Relaxed surfaces of Mo2N (I41/amd)

Miller indices refer to the conventional cell with roughly a = 4.2 Å, c = 8.0 Å. A slab's termination, or an adsorbate's site, needn't be the most stable one. Unless it was free, the lattice is the bulk crystal's, which may come from another functional.

A (001) slab with H added as an adsorbate (1 H, 16 Mo and 8 N atoms), relaxed in r2SCAN with the first 12 atoms held:
25
Lattice="4.2556 4.2556 0 -4.2556 4.2556 0 0 0 20.7374" pbc="T T F"
N 0 3.192 5.996
N 0 7.447 5.996
Mo -2.128 3.192 6.202
Mo 2.128 3.192 6.202
Mo 0 1.064 6.358
Mo 0 5.32 6.358
Mo -2.128 5.32 8.021
Mo 2.128 5.32 8.021
N -2.128 3.192 8.128
N 2.128 3.192 8.128
Mo 0 3.192 8.236
Mo 0 7.447 8.236
N -2.127 5.322 10.146
N 2.129 5.317 10.146
Mo 0 1.064 10.265
Mo 0 5.319 10.265
Mo -2.129 3.191 10.368
Mo 2.127 3.191 10.398
Mo 0.009 3.192 12.085
Mo -2.129 5.297 12.144
Mo 2.127 5.341 12.144
Mo -0.01 7.447 12.086
N -0.001 1.064 12.431
H -2.129 3.192 12.418
N -0.001 5.319 12.43

A (001) slab (16 Mo and 8 N atoms), relaxed in HSE06+D4 with the first 12 atoms held:
24
Lattice="4.2556 4.2556 0 -4.2556 4.2556 0 0 0 20.7374" pbc="T T F"
N 0 3.192 5.996
N 0 7.447 5.996
Mo -2.128 3.192 6.202
Mo 2.128 3.192 6.202
Mo 0 1.064 6.358
Mo 0 5.32 6.358
Mo -2.128 5.32 8.021
Mo 2.128 5.32 8.021
N -2.128 3.192 8.128
N 2.128 3.192 8.128
Mo 0 3.192 8.236
Mo 0 7.447 8.236
N -2.128 5.32 10.088
N 2.128 5.32 10.088
Mo 0 1.064 10.205
Mo 0 5.32 10.205
Mo -2.128 3.192 10.338
Mo 2.128 3.192 10.338
Mo 0 3.192 11.924
Mo 0 7.447 11.924
Mo -2.128 5.32 12.052
Mo 2.128 5.32 12.052
N 0 1.064 12.342
N 0 5.32 12.342

A (001) slab with H added as an adsorbate (1 H, 16 Mo and 8 N atoms), relaxed in HSE06+D4 with the first 12 atoms held:
25
Lattice="4.2556 4.2556 0 -4.2556 4.2556 0 0 0 20.7374" pbc="T T F"
N 0 3.192 5.996
N 0 7.447 5.996
Mo -2.128 3.192 6.202
Mo 2.128 3.192 6.202
Mo 0 1.064 6.358
Mo 0 5.32 6.358
Mo -2.128 5.32 8.021
Mo 2.128 5.32 8.021
N -2.128 3.192 8.128
N 2.128 3.192 8.128
Mo 0 3.192 8.236
Mo 0 7.447 8.236
N -2.127 5.321 10.088
N 2.128 5.318 10.088
Mo 0 1.064 10.199
Mo 0 5.32 10.199
Mo -2.128 3.192 10.305
Mo 2.127 3.192 10.336
Mo 0.013 3.192 11.968
Mo -0.013 7.447 11.969
Mo -2.129 5.298 12.053
Mo 2.127 5.341 12.053
N 0 1.064 12.318
H -2.128 3.192 12.288
N 0 5.319 12.318
